Relaxed structures: P4mm BaTiO3(100) on Fd-3m Si(100)

1 cell of BaTiO3(100) on 1 of Si(100), with [010] along [011]; the film is strained by −3.4% and −4.9% in the plane and +8.1% along its normal. The learned potential PET-MAD placed the film on the substrate, for up to three pairs of terminations. DFT then relaxed up to 6 Å on each side of the interface, with the rest of the substrate held and the rest of the film rigid, and the same atoms of each slab alone.

The strained slab of P4mm BaTiO3(100) alone (5 Ba, 15 O and 5 Ti atoms), relaxed in r2SCAN+rVV10:
25
Lattice="3.8403 0 0 0 3.8403 0 0 0 32" pbc="T T F"
Ba 3.837 0 6.536
O 1.917 1.92 6.494
O 1.917 0 8.505
O 3.837 1.92 8.505
Ti 1.916 1.92 8.623
O 1.916 1.92 10.523
Ba 3.836 0 10.7
O 0.008 1.913 12.704
O 1.948 3.835 12.706
Ti 1.884 1.931 12.948
O 1.911 1.92 14.758
Ba 3.825 0.005 15.009
O 0.008 1.913 17.003
O 1.948 3.835 17.005
Ti 1.884 1.931 17.247
O 1.911 1.92 19.057
Ba 3.825 0.005 19.308
O 1.91 0.004 21.268
O 3.83 1.926 21.267
Ti 1.904 1.921 21.382
O 1.909 1.926 23.342
Ba 3.824 3.838 23.404
Ti 1.869 1.879 25.295
O 1.944 0.047 25.407
O 0.025 1.966 25.411

The interface (5 Ba, 2 H, 15 O, 17 Si and 5 Ti atoms), relaxed in r2SCAN+rVV10:
44
Lattice="3.8403 0 0 0 3.8403 0 0 0 57.6" pbc="T T F"
H 1.923 1.659 6.811
H 1.915 3.691 7.961
Si 1.92 2.223 8.184
Si 3.839 1.895 9.476
Si 0 3.818 10.832
Si 1.92 0.002 12.188
Si 1.92 1.92 13.543
Si 0 1.92 14.9
Si 0 0 16.258
Si 1.92 0 17.616
Si 1.92 1.92 18.974
Si 0 1.92 20.331
Si 0 0 21.689
Si 1.92 0 23.047
Si 1.92 1.92 24.405
Si 3.837 1.922 25.77
Si 0.033 0.002 27.132
Si 1.954 3.826 28.518
Si 1.518 1.905 29.747
O 1.939 1.953 31.411
O 0.003 0.07 31.791
Ti 3.804 2.112 31.858
O 0.013 2.016 33.718
Ba 1.913 0.123 33.96
O 1.924 2.035 35.925
O 0.002 0.114 35.951
Ti 3.84 2.036 36.153
O 0.003 2.033 37.976
Ba 1.916 0.117 38.226
O 0.04 0.107 40.222
O 1.94 2.025 40.22
Ti 3.816 2.044 40.464
O 0.003 2.033 42.275
Ba 1.916 0.117 42.525
O 0.04 0.107 44.521
O 1.94 2.025 44.519
Ti 3.816 2.044 44.763
O 3.836 2.036 46.629
Ba 1.912 0.117 46.688
O 3.836 0.116 48.764
O 1.915 2.037 48.764
Ti 3.833 2.033 48.849
O 3.834 2.034 50.743
Ba 1.915 0.116 50.772

The strained slab of P4mm BaTiO3(100) alone (5 Ba, 15 O and 5 Ti atoms), relaxed in r2SCAN+rVV10:
25
Lattice="3.8403 0 0 0 3.8403 0 0 0 32" pbc="T T F"
O 3.826 0.12 6.477
O 1.905 2.04 6.477
Ti 3.825 2.041 6.68
O 3.825 2.041 8.508
Ba 1.905 0.121 8.663
O 3.827 0.121 10.694
O 1.906 2.041 10.694
Ti 3.823 2.042 10.864
O 3.826 2.04 12.704
Ba 1.899 0.124 12.954
O 1.923 2.032 14.948
O 0.023 0.114 14.95
Ti 3.799 2.05 15.192
O 3.826 2.04 17.002
Ba 1.899 0.124 17.253
O 0.023 0.114 19.249
O 1.923 2.032 19.247
Ti 3.799 2.05 19.491
Ba 1.895 0.124 21.415
O 3.819 2.043 21.356
O 3.819 0.123 23.492
O 1.899 2.044 23.491
Ti 3.817 2.04 23.577
Ba 1.898 0.123 25.499
O 3.817 2.041 25.471
